Relaxed structures from a DFT study of Mo(CO)6 adsorbed on α-cristobalite SiO2(101) with 4.9 single silanols per nm²

They can include metastable forms and reference structures, such as a clean host or a free molecule. Learned potentials proposed many of the starting structures, and made any amorphous part.

A slab (C6H16MoO70Si32), relaxed in r2SCAN+rVV10 with the first 40 atoms held:
125
Lattice="12.8567 0 0 -2.0524 12.6918 0 0 0 29" pbc="T T F"
H 7.08 2.814 5
H 3.353 5.987 5
H -0.375 9.16 5
H 8.755 12.333 5
H 1.73 0.184 5.474
H 10.859 3.357 5.474
H 7.132 6.53 5.474
H 3.405 9.703 5.474
O 5.86 1.102 6.332
O 2.133 4.275 6.332
O 11.262 7.448 6.332
O 7.535 10.621 6.332
Si 6.589 2.542 6.355
Si 2.862 5.715 6.355
Si -0.866 8.888 6.355
Si 8.264 12.061 6.355
Si 2.254 0.294 6.843
O 9.267 0.518 6.773
Si 11.383 3.467 6.843
O 5.539 3.691 6.773
Si 7.656 6.64 6.843
O 1.812 6.864 6.773
Si 3.929 9.813 6.843
O 10.941 10.037 6.773
O 0 2.816 6.898
O 9.129 5.989 6.898
O 5.402 9.162 6.898
O 1.675 12.335 6.898
Si 5.232 0.017 7.345
O 2.383 1.84 7.29
Si 1.505 3.19 7.345
O 11.512 5.013 7.29
Si 10.634 6.363 7.345
O 7.785 8.186 7.29
Si 6.907 9.536 7.345
O 4.058 11.358 7.29
O 7.806 2.577 7.414
O 4.078 5.75 7.414
O 0.351 8.923 7.414
O 9.48 12.096 7.414
Si 9.107 1.719 7.851
O 10.406 2.678 7.863
Si 5.378 4.893 7.857
O 6.68 5.848 7.862
Si 1.65 8.066 7.853
O 2.952 9.021 7.863
Si 10.78 11.237 7.852
O -0.777 12.196 7.862
O 5.254 0.651 8.827
O 1.512 3.818 8.832
O 10.638 6.998 8.826
O 6.928 10.176 8.824
O 8.941 1.132 9.349
O 10.608 10.651 9.349
O 5.203 4.338 9.368
O 1.472 7.498 9.358
Si 4.539 0.428 10.249
O 5.42 8.53 10.224
Si 6.221 9.94 10.246
O 1.664 11.724 10.223
O -0.015 2.216 10.265
Si 0.812 3.609 10.266
O 9.15 5.375 10.277
Si 9.947 6.786 10.263
O 3.529 1.644 10.565
O -0.195 4.829 10.586
O 8.917 7.986 10.586
O 5.18 11.133 10.563
Si 8.96 1.666 10.88
Si 5.248 4.852 10.909
Si 1.516 8.037 10.888
Si 10.634 11.196 10.877
O 8.133 3.045 10.967
O 4.425 6.233 11.044
O 0.679 9.409 11.003
O 9.795 12.569 10.952
O 5.673 0.403 11.404
Si 11.959 1.427 11.383
O 10.444 1.989 11.428
O 1.96 3.598 11.407
Si 8.255 4.596 11.393
O 6.746 5.168 11.422
O 11.107 6.812 11.389
Si 4.524 7.806 11.376
O 3.015 8.376 11.381
O 7.357 9.951 11.396
Si 0.779 10.976 11.368
O -0.732 11.542 11.389
Si 3.283 2.729 11.745
Si -0.438 5.933 11.746
Si 8.681 9.091 11.749
Si 4.946 12.229 11.732
O 8.268 0.536 11.81
O 4.556 3.721 11.836
O 0.85 6.908 11.838
O 9.967 10.068 11.823
O 5.141 8.191 12.833
O 1.403 11.318 12.83
O -0.274 1.692 12.858
O 8.889 4.853 12.867
H 0.677 1.597 12.996
H 9.846 4.79 12.993
H 6.08 8.036 13.002
H 2.344 11.173 12.99
O 2.929 1.972 13.139
O 4.637 11.489 13.148
O -0.832 5.229 13.153
O 8.321 8.369 13.16
H 5.008 10.611 13.302
H 3.39 1.154 13.354
H 8.839 7.611 13.447
H -0.349 4.471 13.493
O 8.23 11.908 13.721
O 6.758 2.346 13.846
C 7.544 1.906 14.549
C 7.716 12.602 14.467
O 11.005 3.398 15.186
C 10.243 2.583 15.435
Mo 8.89 1.112 15.883
C 5.485 12.301 16.267
O 4.738 11.46 16.457
C 10.178 0.331 17.279
C 8.063 2.289 17.349
O 8.836 12.593 18.062
O 7.614 2.943 18.169

A slab (C6H16MoO70Si32), relaxed in r2SCAN+rVV10 with the first 40 atoms held:
125
Lattice="12.8567 0 0 -2.0524 12.6918 0 0 0 29" pbc="T T F"
H 7.08 2.814 5
H 3.353 5.987 5
H -0.375 9.16 5
H 8.755 12.333 5
H 1.73 0.184 5.474
H 10.859 3.357 5.474
H 7.132 6.53 5.474
H 3.405 9.703 5.474
O 5.86 1.102 6.332
O 2.133 4.275 6.332
O 11.262 7.448 6.332
O 7.535 10.621 6.332
Si 6.589 2.542 6.355
Si 2.862 5.715 6.355
Si -0.866 8.888 6.355
Si 8.264 12.061 6.355
Si 2.254 0.294 6.843
O 9.267 0.518 6.773
Si 11.383 3.467 6.843
O 5.539 3.691 6.773
Si 7.656 6.64 6.843
O 1.812 6.864 6.773
Si 3.929 9.813 6.843
O 10.941 10.037 6.773
O 0 2.816 6.898
O 9.129 5.989 6.898
O 5.402 9.162 6.898
O 1.675 12.335 6.898
Si 5.232 0.017 7.345
O 2.383 1.84 7.29
Si 1.505 3.19 7.345
O 11.512 5.013 7.29
Si 10.634 6.363 7.345
O 7.785 8.186 7.29
Si 6.907 9.536 7.345
O 4.058 11.358 7.29
O 7.806 2.577 7.414
O 4.078 5.75 7.414
O 0.351 8.923 7.414
O 9.48 12.096 7.414
Si 9.107 1.718 7.855
O 10.407 2.676 7.863
Si 5.377 4.891 7.853
O 6.679 5.847 7.863
Si 1.65 8.065 7.853
O 2.953 9.02 7.863
Si 10.781 11.237 7.852
O -0.776 12.196 7.863
O 5.244 0.673 8.815
O 1.519 3.84 8.821
O 10.657 7.006 8.822
O 6.904 10.17 8.832
O 5.181 4.314 9.349
O 10.603 10.65 9.346
O 8.938 1.143 9.358
O 1.455 7.495 9.352
Si 4.549 0.451 10.246
O 0.007 2.234 10.245
O 9.131 5.401 10.233
O 1.708 11.728 10.235
Si 0.823 3.634 10.255
Si 9.954 6.796 10.252
O 5.422 8.562 10.288
Si 6.23 9.965 10.282
O 3.532 1.667 10.558
O -0.172 4.863 10.57
O 8.962 8.033 10.552
O 5.241 11.202 10.61
Si 9.377 1.401 10.899
Si 5.631 4.547 10.889
Si 1.908 7.73 10.891
Si 11.053 10.906 10.882
O 10.839 0.8 11.223
O 9.487 2.978 11.217
O 7.1 3.943 11.16
O 5.745 6.117 11.237
O 3.368 7.107 11.162
O 2.033 9.301 11.238
O -0.338 10.31 11.183
O -1.696 12.485 11.188
O 5.708 0.49 11.372
Si 12.399 1.169 11.381
O 1.975 3.638 11.393
Si 8.645 4.344 11.371
O 11.096 6.805 11.398
Si 4.914 7.492 11.405
O 7.393 9.974 11.41
Si 1.216 10.684 11.385
Si 3.3 2.769 11.725
Si -0.423 5.961 11.738
Si 8.731 9.122 11.731
Si 4.98 12.333 11.744
O 8.306 0.635 11.844
O 4.569 3.766 11.831
O 0.834 6.973 11.836
O 9.977 10.15 11.827
O 8.888 5.026 12.831
O 1.488 11.369 12.838
O -0.152 1.806 12.852
O 5.117 8.121 12.887
H 0.783 1.802 13.112
O 2.938 2.013 13.125
O -0.761 5.214 13.146
O 8.449 8.359 13.14
H 9.775 4.916 13.2
H 8.777 7.457 13.232
H 6.021 8.179 13.222
H 2.404 11.328 13.152
O 4.584 11.657 13.168
H 3.32 1.141 13.277
H -0.322 4.378 13.33
H 5.145 10.964 13.531
O 9.937 2.141 14.181
O -1.553 11.638 14.179
O 6.799 10.401 14.577
C 10.28 1.255 14.811
C 10.39 11.907 14.806
C 7.545 11.116 15.075
Mo 8.809 12.395 16.035
C 12.102 1.008 17.035
C 9.334 0.187 17.316
C 9.366 10.872 17.295
O -0.07 1.736 17.585
O 8.486 0.452 18.033
O 9.668 10.024 17.996

A slab (C6H16MoO70Si32), relaxed in r2SCAN+rVV10 with the first 40 atoms held:
125
Lattice="12.8567 0 0 -2.0524 12.6918 0 0 0 29" pbc="T T F"
H 7.08 2.814 5
H 3.353 5.987 5
H -0.375 9.16 5
H 8.755 12.333 5
H 1.73 0.184 5.474
H 10.859 3.357 5.474
H 7.132 6.53 5.474
H 3.405 9.703 5.474
O 5.86 1.102 6.332
O 2.133 4.275 6.332
O 11.262 7.448 6.332
O 7.535 10.621 6.332
Si 6.589 2.542 6.355
Si 2.862 5.715 6.355
Si -0.866 8.888 6.355
Si 8.264 12.061 6.355
Si 2.254 0.294 6.843
O 9.267 0.518 6.773
Si 11.383 3.467 6.843
O 5.539 3.691 6.773
Si 7.656 6.64 6.843
O 1.812 6.864 6.773
Si 3.929 9.813 6.843
O 10.941 10.037 6.773
O 0 2.816 6.898
O 9.129 5.989 6.898
O 5.402 9.162 6.898
O 1.675 12.335 6.898
Si 5.232 0.017 7.345
O 2.383 1.84 7.29
Si 1.505 3.19 7.345
O 11.512 5.013 7.29
Si 10.634 6.363 7.345
O 7.785 8.186 7.29
Si 6.907 9.536 7.345
O 4.058 11.358 7.29
O 7.806 2.577 7.414
O 4.078 5.75 7.414
O 0.351 8.923 7.414
O 9.48 12.096 7.414
Si 9.105 1.719 7.85
O 10.408 2.674 7.865
Si 5.379 4.892 7.855
O 6.681 5.848 7.863
Si 1.651 8.065 7.852
O 2.953 9.021 7.863
Si 10.779 11.237 7.852
O -0.776 12.194 7.863
O 5.251 0.655 8.826
O 1.51 3.823 8.831
O 10.64 7.005 8.823
O 6.933 10.185 8.819
O 8.908 1.144 9.346
O 10.587 10.654 9.346
O 5.196 4.329 9.359
O 1.465 7.493 9.352
O 5.482 8.504 10.215
O 1.716 11.703 10.239
Si 4.574 0.417 10.267
O 0.06 2.18 10.282
Si 0.849 3.595 10.282
O 9.223 5.335 10.275
Si 9.981 6.767 10.271
Si 6.255 9.926 10.252
O 3.577 1.639 10.605
O -0.157 4.811 10.624
O 8.948 7.96 10.609
O 5.219 11.12 10.583
Si 9.383 1.342 10.88
Si 5.668 4.537 10.897
Si 1.943 7.714 10.885
Si 11.059 10.861 10.882
O 10.853 0.73 11.122
O 7.14 3.93 11.146
O 3.414 7.106 11.136
O -0.326 10.251 11.129
O -1.677 12.428 11.25
O 9.499 2.9 11.281
O 5.786 6.102 11.281
O 2.064 9.283 11.251
O 5.732 0.408 11.398
Si 12.395 1.109 11.39
O 2.018 3.616 11.401
Si 8.688 4.291 11.403
O 11.157 6.822 11.379
Si 4.96 7.484 11.37
O 7.408 9.957 11.385
Si 1.214 10.65 11.372
Si 8.727 9.095 11.75
Si 5.006 12.239 11.735
O 8.328 0.546 11.816
Si 3.343 2.758 11.755
O 4.609 3.759 11.839
Si -0.388 5.954 11.753
O 0.893 6.936 11.838
O 10.01 10.072 11.826
O 5.187 8.204 12.818
O 1.428 11.326 12.839
O -0.269 1.744 12.878
O 8.913 4.946 12.878
H 0.635 1.735 13.219
O 2.993 2.041 13.174
H 9.824 4.931 13.207
O -0.775 5.288 13.183
H 6.088 8.152 13.168
O 8.362 8.389 13.172
H 2.319 11.258 13.206
O 4.712 11.511 13.166
H 4.994 10.592 13.254
H 3.423 1.202 13.368
H 8.785 7.549 13.379
H -0.346 4.48 13.476
O 8.262 11.809 13.799
O 6.675 2.141 13.896
C 7.745 12.524 14.523
C 7.493 1.749 14.589
O 10.859 3.434 15.11
C 10.158 2.579 15.4
Mo 8.899 1.05 15.917
C 5.572 12.188 16.352
O 4.864 11.318 16.563
C 10.253 0.378 17.306
C 8.035 2.214 17.37
O 11.002 0.012 18.085
O 7.557 2.855 18.184

A slab (C6H16MoO70Si32), relaxed in r2SCAN+rVV10 with the first 40 atoms held:
125
Lattice="12.8567 0 0 -2.0524 12.6918 0 0 0 29" pbc="T T F"
H 7.08 2.814 5
H 3.353 5.987 5
H -0.375 9.16 5
H 8.755 12.333 5
H 1.73 0.184 5.474
H 10.859 3.357 5.474
H 7.132 6.53 5.474
H 3.405 9.703 5.474
O 5.86 1.102 6.332
O 2.133 4.275 6.332
O 11.262 7.448 6.332
O 7.535 10.621 6.332
Si 6.589 2.542 6.355
Si 2.862 5.715 6.355
Si -0.866 8.888 6.355
Si 8.264 12.061 6.355
Si 2.254 0.294 6.843
O 9.267 0.518 6.773
Si 11.383 3.467 6.843
O 5.539 3.691 6.773
Si 7.656 6.64 6.843
O 1.812 6.864 6.773
Si 3.929 9.813 6.843
O 10.941 10.037 6.773
O 0 2.816 6.898
O 9.129 5.989 6.898
O 5.402 9.162 6.898
O 1.675 12.335 6.898
Si 5.232 0.017 7.345
O 2.383 1.84 7.29
Si 1.505 3.19 7.345
O 11.512 5.013 7.29
Si 10.634 6.363 7.345
O 7.785 8.186 7.29
Si 6.907 9.536 7.345
O 4.058 11.358 7.29
O 7.806 2.577 7.414
O 4.078 5.75 7.414
O 0.351 8.923 7.414
O 9.48 12.096 7.414
Si 9.109 1.721 7.85
Si 10.775 11.237 7.849
O 10.409 2.678 7.862
Si 5.378 4.891 7.852
O 6.679 5.848 7.863
Si 1.649 8.066 7.85
O 2.953 9.019 7.866
O -0.772 12.186 7.866
O 5.258 0.616 8.845
O 1.543 3.835 8.821
O 10.681 7.008 8.821
O 6.907 10.162 8.834
O 5.189 4.304 9.344
O 1.438 7.5 9.349
O 10.532 10.668 9.341
O 8.945 1.154 9.351
O 0.173 2.083 10.209
O 9.215 5.328 10.194
Si 4.64 0.366 10.312
Si 0.9 3.53 10.262
Si 10.012 6.735 10.257
O 5.498 8.51 10.312
Si 6.282 9.929 10.304
O 1.817 11.631 10.326
O 3.602 1.559 10.646
O -0.168 4.688 10.622
O 8.999 7.935 10.61
O 5.284 11.14 10.676
Si 9.45 1.374 10.875
Si 5.69 4.5 10.873
Si 1.934 7.65 10.881
Si 11.062 10.82 10.86
O -0.325 10.164 10.974
O 10.92 0.75 11.107
O 7.169 3.892 11.086
O 3.412 7.042 11.063
O 9.579 2.942 11.25
Si 8.705 4.295 11.339
O 5.796 6.064 11.257
O -1.637 12.37 11.292
O 5.798 0.399 11.436
Si 12.473 1.08 11.362
O 2.064 3.572 11.382
O 11.17 6.707 11.389
Si 4.943 7.429 11.388
O 2.023 9.194 11.356
O 7.473 9.931 11.396
Si 1.183 10.574 11.37
Si -0.374 5.833 11.746
O 8.402 0.623 11.832
Si 3.382 2.715 11.761
O 4.666 3.69 11.826
O 0.906 6.818 11.816
Si 8.772 9.048 11.767
O 10.053 10.036 11.848
Si 5.106 12.286 11.819
O -0.156 1.799 12.81
O 8.893 5.011 12.796
O 1.28 11.296 12.833
O 5.033 8.033 12.893
H 0.75 1.77 13.148
O 3.02 2.036 13.199
H 9.772 4.933 13.189
O -0.673 5.14 13.192
H 5.91 8.246 13.233
O 8.451 8.315 13.181
H -0.419 4.214 13.286
H 8.684 7.382 13.252
O 5.042 11.683 13.309
H 3.495 1.23 13.426
H 0.794 10.871 13.545
H 4.4 11.01 13.546
O 3.024 5.436 13.7
O -0.397 8.704 13.928
C 2.547 6.152 14.447
C 0.346 8.17 14.617
O 3.606 9.783 15.098
C 2.953 8.892 15.396
Mo 1.71 7.351 15.899
C 0.408 5.804 16.309
O -0.313 4.944 16.509
C 3.109 6.614 17.22
C 0.908 8.459 17.427
O 3.889 6.221 17.953
O 0.468 9.07 18.285
